Relaxed structures from a DFT study of gaseous SiH3(CH2tBu); name: (neopentyl)silane

They can include metastable forms and fragments. An ion may have rearranged or come apart. Learned potentials proposed many of the starting structures.

The neutral form of SiH3(CH2tBu) (5 C, 14 H and 1 Si atoms, singlet), relaxed in ωB97X-D3(BJ):
20
pbc="F F F"
Si -1.36 -1.937 -0.467
H -1.23 -3.411 -0.307
H -1.67 -1.659 -1.895
H -2.519 -1.489 0.351
C -0.033 1.003 -1.249
C 0.338 0.406 0.116
C -0.609 0.959 1.191
C 1.78 0.809 0.466
C 0.253 -1.138 0.07
H 0.601 0.587 -2.05
H -1.083 0.797 -1.511
H 0.1 2.097 -1.245
H -0.372 0.537 2.182
H -0.52 2.055 1.261
H -1.661 0.722 0.967
H 2.082 0.388 1.439
H 2.488 0.443 -0.295
H 1.881 1.905 0.524
H 1.031 -1.526 -0.613
H 0.503 -1.547 1.066

The cation of SiH3(CH2tBu) (5 C, 14 H and 1 Si atoms, charge +1, doublet), relaxed in ωB97X-D3(BJ):
20
pbc="F F F"
Si -1.56 -1.87 -0.09
H -0.41 -2.786 -0.187
H -2.579 -2.247 0.909
H -2.095 -1.391 -1.375
C -0.073 0.835 -1.408
C 0.316 0.333 -0.021
C 0.599 1.633 0.923
C 1.575 -0.528 -0.028
C -0.807 -0.189 0.811
H 0.734 1.453 -1.827
H -0.221 -0.01 -2.1
H -0.995 1.435 -1.387
H 0.901 1.343 1.937
H 1.445 2.107 0.399
H -0.259 2.315 0.945
H 1.833 -0.89 0.979
H 2.425 0.05 -0.417
H 1.448 -1.398 -0.691
H -1.732 0.41 0.833
H -0.544 -0.605 1.796

The neutral form of SiH2(CH2tBu) (5 C, 13 H and 1 Si atoms, doublet), relaxed in ωB97X-D3(BJ):
19
pbc="F F F"
Si -2.473 0.497 0.012
H -3.738 -0.279 0.165
H -2.525 1.68 0.92
C 0.469 0.042 -1.588
C 0.4 -0.097 -0.061
C 0.671 1.267 0.59
C 1.467 -1.1 0.404
C -0.993 -0.618 0.355
H 0.283 -0.927 -2.082
H 1.463 0.399 -1.905
H -0.283 0.758 -1.958
H 1.689 1.618 0.353
H 0.579 1.209 1.687
H -0.036 2.033 0.232
H 2.476 -0.77 0.108
H 1.292 -2.095 -0.038
H 1.454 -1.211 1.501
H -1.004 -0.822 1.442
H -1.19 -1.585 -0.138

The cation of SiH2(CH2tBu) (5 C, 13 H and 1 Si atoms, charge +1, singlet), relaxed in ωB97X-D3(BJ):
19
pbc="F F F"
Si -2.11 0.245 -0.2
H -2.977 -0.367 -1.219
H -2.486 1.616 0.187
C -0.037 0.264 -1.315
C 0.387 -0.12 0.123
C 0.815 1.139 0.888
C 1.522 -1.142 0.069
C -0.903 -0.727 0.771
H -0.322 -0.599 -1.937
H 0.713 0.858 -1.862
H -0.884 1.044 -1.355
H 1.684 1.611 0.404
H 1.099 0.881 1.919
H 0.012 1.894 0.944
H 2.416 -0.707 -0.404
H 1.233 -2.04 -0.499
H 1.797 -1.456 1.088
H -0.949 -0.595 1.861
H -1.009 -1.797 0.536

The anion of SiH2(CH2tBu) (5 C, 13 H and 1 Si atoms, charge -1, singlet), relaxed in ωB97X-D3(BJ):
19
pbc="F F F"
Si -2.521 0.648 -0.135
H -3.633 -0.31 0.332
H -2.508 1.482 1.164
C 0.516 0.019 -1.605
C 0.39 -0.093 -0.078
C 0.669 1.281 0.551
C 1.441 -1.096 0.432
C -1.031 -0.563 0.305
H 0.369 -0.967 -2.08
H 1.514 0.395 -1.898
H -0.257 0.697 -2
H 1.693 1.63 0.32
H 0.556 1.237 1.648
H -0.05 2.027 0.176
H 2.468 -0.791 0.153
H 1.257 -2.1 0.011
H 1.398 -1.181 1.532
H -1.041 -0.796 1.386
H -1.23 -1.521 -0.215
